Relaxed surfaces of ZnCd3O4 (R32)

Miller indices refer to the conventional cell with roughly a = 8.6 Å, c = 21.1 Å. A slab's termination, or an adsorbate's site, needn't be the most stable one. Unless it was free, the lattice is the bulk crystal's, which may come from another functional.

A (0001) slab (18 Cd, 24 O and 6 Zn atoms), relaxed in r2SCAN+rVV10 with the first 24 atoms held:
48
Lattice="8.4555 0 0 -4.2278 7.3227 0 0 0 26.6281" pbc="T T F"
Zn 5.244 0.68 10.717
O 3.286 0.81 10.717
Zn 2.195 2.441 10.717
O 6.111 2.441 10.717
O 3.286 4.072 10.717
Zn 5.244 4.201 10.717
O 1.108 1.953 12.304
O -3.09 5.386 12.304
O 1.982 7.306 12.304
Cd 2.143 0.007 12.384
Cd 7.378 1.853 12.384
Cd 3.162 5.464 12.384
O -1.097 2.982 14.244
Cd 1.093 2.989 14.244
Cd -2.185 4.882 14.244
O 2.193 4.882 14.244
O -1.097 6.781 14.244
Cd 1.093 6.774 14.244
Cd 3.151 0.588 16.104
Cd 6.371 2.434 16.104
Cd 3.162 4.3 16.104
O 5.336 0.488 16.184
O 1.982 2.458 16.184
O 5.365 4.377 16.184
O -0.981 1.983 7.135
O 3 5.482 7.135
O -2.02 7.18 7.135
Cd 6.545 0.172 7.431
Cd 1.104 1.568 7.431
Cd 5.034 5.583 7.431
Cd -1.104 3.07 9.004
Cd 2.121 4.832 9.004
Cd -1.017 6.744 9.004
O 1.095 2.908 9.146
O -2.256 4.92 9.146
O 1.162 6.816 9.146
O 1.898 0.01 17.794
Zn 6.429 0.01 17.806
O 7.498 1.639 17.794
Zn 1.022 1.75 17.806
Zn 5.232 5.563 17.806
O 3.288 5.674 17.794
Cd -1.08 3.267 19.213
Cd 1.939 4.754 19.213
Cd -0.858 6.625 19.213
O 1.046 2.922 19.361
O -2.221 4.956 19.361
O 1.175 6.768 19.361

A (10-14) slab (45 Cd, 60 O and 15 Zn atoms), relaxed in r2SCAN+rVV10 with the first 44 atoms held:
120
Lattice="8.4555 0 0 0 12.0452 0 0 0 34.0872" pbc="T T F"
Cd 6.313 3.16 12.83
O 2.246 3.188 12.908
O 5.169 4.787 13.71
Zn 3.211 4.683 13.786
O 7.347 7.435 13.756
Cd 1.077 7.563 13.762
Cd 1.066 1.648 13.922
Cd 3.135 10.598 13.863
O 5.324 10.593 13.868
O 7.318 1.632 14.032
O 3.09 4.652 15.767
Cd 5.294 4.636 15.877
O 1.097 7.736 15.931
Cd 7.363 7.731 15.935
Zn 7.439 1.601 16.013
Cd 5.305 10.766 16.037
O 3.119 10.894 16.043
O 0.942 1.496 16.088
O 6.473 3.096 16.891
Zn 2.033 0.174 17.044
O 6.572 0.174 17.044
Cd 2.085 3.123 16.969
Cd 2.185 6.197 17.044
O 6.262 6.197 17.044
Cd 2.085 9.27 17.118
O 6.473 9.298 17.196
O 3.119 1.499 18.045
O 0.942 10.897 17.999
Cd 5.305 1.627 18.05
Zn 7.439 10.792 18.075
O 1.097 4.657 18.156
Cd 7.363 4.663 18.152
Cd 5.294 7.758 18.211
O 3.09 7.742 18.32
O 7.318 10.761 20.055
Cd 3.135 1.795 20.224
O 5.324 1.801 20.22
Cd 1.066 10.745 20.165
Cd 1.077 4.831 20.325
O 7.347 4.959 20.331
Zn 3.211 7.711 20.301
O 5.169 7.606 20.377
O 2.246 9.205 21.179
Cd 6.313 9.233 21.258
O 3.153 4.461 7.276
O 1.172 7.504 7.279
O 0.952 1.279 7.464
O 3.153 10.758 7.527
Cd 5.114 4.142 7.579
Cd 7.682 7.289 7.74
Zn 7.663 1.239 7.909
Cd 5.084 10.333 7.855
Cd 1.981 2.956 8.263
Zn 2.059 0.018 8.429
O 6.537 2.782 8.371
O 6.224 5.894 8.387
Cd 2.279 6.036 8.44
Cd 2.028 9.113 8.368
O 6.502 11.907 8.512
O 6.531 8.987 8.63
O 0.933 10.722 9.398
Cd 5.216 1.321 9.484
O 3.071 1.389 9.475
O 1.072 4.52 9.535
Zn 7.465 10.503 9.533
Cd 7.366 4.417 9.611
Cd 5.251 7.432 9.605
O 3.088 7.64 9.726
Cd 1.113 10.573 11.549
O 7.339 10.559 11.499
Cd 3.126 1.636 11.647
O 5.332 1.615 11.641
Cd 1.118 4.662 11.702
Zn 3.204 7.557 11.702
O 7.362 4.782 11.76
O 5.176 7.408 11.775
O 2.248 9.032 12.611
O 2.353 6.116 12.745
Cd 6.292 9.046 12.679
O 2.037 0.088 12.753
Cd 6.43 0.078 12.756
Zn 6.268 6.106 12.763
O 2.037 0.26 21.334
Cd 6.43 0.27 21.331
O 2.353 6.277 21.343
Zn 6.268 6.288 21.324
Cd 6.292 3.347 21.408
O 2.248 3.362 21.477
O 5.176 4.985 22.312
O 7.362 7.611 22.328
Zn 3.204 4.836 22.385
Cd 1.118 7.731 22.385
Cd 3.126 10.757 22.441
O 5.332 10.778 22.447
Cd 1.113 1.821 22.538
O 7.339 1.834 22.588
O 3.088 4.753 24.361
Cd 5.251 4.961 24.482
Cd 7.366 7.976 24.477
Zn 7.465 1.891 24.554
O 1.072 7.873 24.552
O 3.071 11.005 24.612
Cd 5.216 11.072 24.603
O 0.933 1.671 24.689
O 6.531 3.407 25.457
O 6.502 0.487 25.575
Cd 2.279 6.357 25.648
Zn 2.059 0.33 25.658
Cd 2.028 3.28 25.719
O 6.224 6.499 25.701
O 6.537 9.611 25.716
Cd 1.981 9.438 25.824
Cd 5.084 2.06 26.232
Zn 7.663 11.154 26.178
Cd 7.682 5.104 26.347
Cd 5.114 8.251 26.508
O 3.153 1.635 26.56
O 0.952 11.115 26.623
O 1.172 4.89 26.808
O 3.153 7.932 26.811

A (11-20) slab (45 Cd, 60 O and 15 Zn atoms), relaxed in r2SCAN+rVV10 with the first 46 atoms held:
120
Lattice="8.5786 0 0 0.2444 12.0428 0 0 0 33.5606" pbc="T T F"
O 0.122 6.021 12.595
Zn 4.411 6.021 12.596
O 3.208 1.562 13.532
O 5.615 10.481 13.532
Cd 1.036 1.432 13.552
Cd 7.502 4.485 13.563
Cd 1.321 7.558 13.563
Cd 7.787 10.61 13.552
O 5.34 4.68 13.687
O 3.483 7.363 13.687
Zn 5.413 4.574 15.646
Zn 3.41 7.469 15.646
O 1.028 1.304 15.737
Cd 3.212 1.556 15.722
Cd 5.611 10.487 15.722
O 7.795 10.738 15.737
O 7.393 4.503 15.766
O 1.43 7.54 15.766
O 4.411 6.021 16.513
O 4.505 3.097 16.611
O 4.318 8.946 16.611
Cd 0.122 6.021 16.672
Zn 0 0 16.824
O 4.289 0 16.823
Cd 8.564 2.95 16.772
Cd 0.259 9.092 16.772
Cd 5.488 1.537 17.791
O 1.203 4.459 17.76
Cd 3.376 4.589 17.78
Cd 5.447 7.454 17.78
O 7.62 7.583 17.76
Cd 3.335 10.506 17.791
O 7.65 1.341 17.915
O 1.173 10.702 17.915
Zn 7.577 1.448 19.873
Cd 1.199 4.465 19.949
Cd 7.624 7.577 19.949
Zn 1.246 10.595 19.873
O 5.597 1.519 19.994
O 3.384 4.717 19.965
O 5.439 7.326 19.965
O 3.226 10.524 19.994
O 0 0 20.74
O 8.485 2.924 20.839
O 0.338 9.119 20.839
Cd 4.289 0 20.899
O 1.018 1.275 7.328
O 7.373 4.542 7.32
O 1.45 7.501 7.32
O 7.805 10.768 7.328
Cd 2.985 1.627 7.589
Zn 5.588 4.537 7.581
Zn 3.235 7.505 7.581
Cd 5.838 10.416 7.589
O 4.411 6.021 8.025
Cd 0.122 6.021 8.149
Cd 8.519 2.94 8.156
O 4.462 3.08 8.181
O 4.36 8.963 8.181
Cd 0.304 9.103 8.156
O 4.289 0 8.285
Zn 0 0 8.386
Cd 5.51 1.472 9.326
O 1.172 4.424 9.271
Cd 3.307 4.616 9.332
Cd 5.516 7.427 9.332
O 7.651 7.619 9.271
Cd 3.313 10.571 9.326
O 7.645 1.375 9.463
O 1.178 10.668 9.463
Zn 7.58 1.458 11.411
Zn 1.243 10.584 11.411
O 5.584 1.52 11.528
Cd 1.155 4.46 11.456
O 3.366 4.728 11.505
O 5.457 7.315 11.505
Cd 7.668 7.583 11.456
O 3.239 10.523 11.528
O 0 0 12.28
O 8.48 2.922 12.395
O 0.343 9.121 12.395
Cd 4.289 0 12.456
Cd 4.417 3.076 12.539
Cd 4.406 8.967 12.539
Cd 4.447 3.081 20.999
Cd 4.376 8.961 20.999
O 0.122 6.021 21.06
Zn 4.411 6.021 21.052
Cd 1.022 1.439 22.011
O 3.207 1.572 21.967
O 5.616 10.471 21.967
Cd 7.801 10.604 22.011
Cd 7.546 4.477 22.075
Cd 1.277 7.565 22.075
O 5.359 4.692 22.153
O 3.464 7.351 22.153
Cd 3.171 1.54 24.147
Zn 5.455 4.579 24.106
Zn 3.368 7.464 24.106
Cd 5.652 10.503 24.147
O 1.015 1.345 24.187
O 7.808 10.697 24.187
O 7.404 4.502 24.274
O 1.419 7.541 24.274
O 4.478 3.104 25.035
O 4.411 6.021 25.011
O 4.345 8.939 25.035
O 4.289 0 25.247
Zn 0 0 25.272
Cd 0.122 6.021 25.27
Cd 8.577 2.945 25.395
Cd 0.246 9.098 25.395
Cd 3.082 4.556 25.844
Cd 5.741 7.487 25.844
Cd 5.679 1.525 25.888
Cd 3.144 10.518 25.888
O 7.623 1.287 26.342
O 1.2 10.756 26.342
O 1.145 4.466 26.353
O 7.678 7.577 26.353
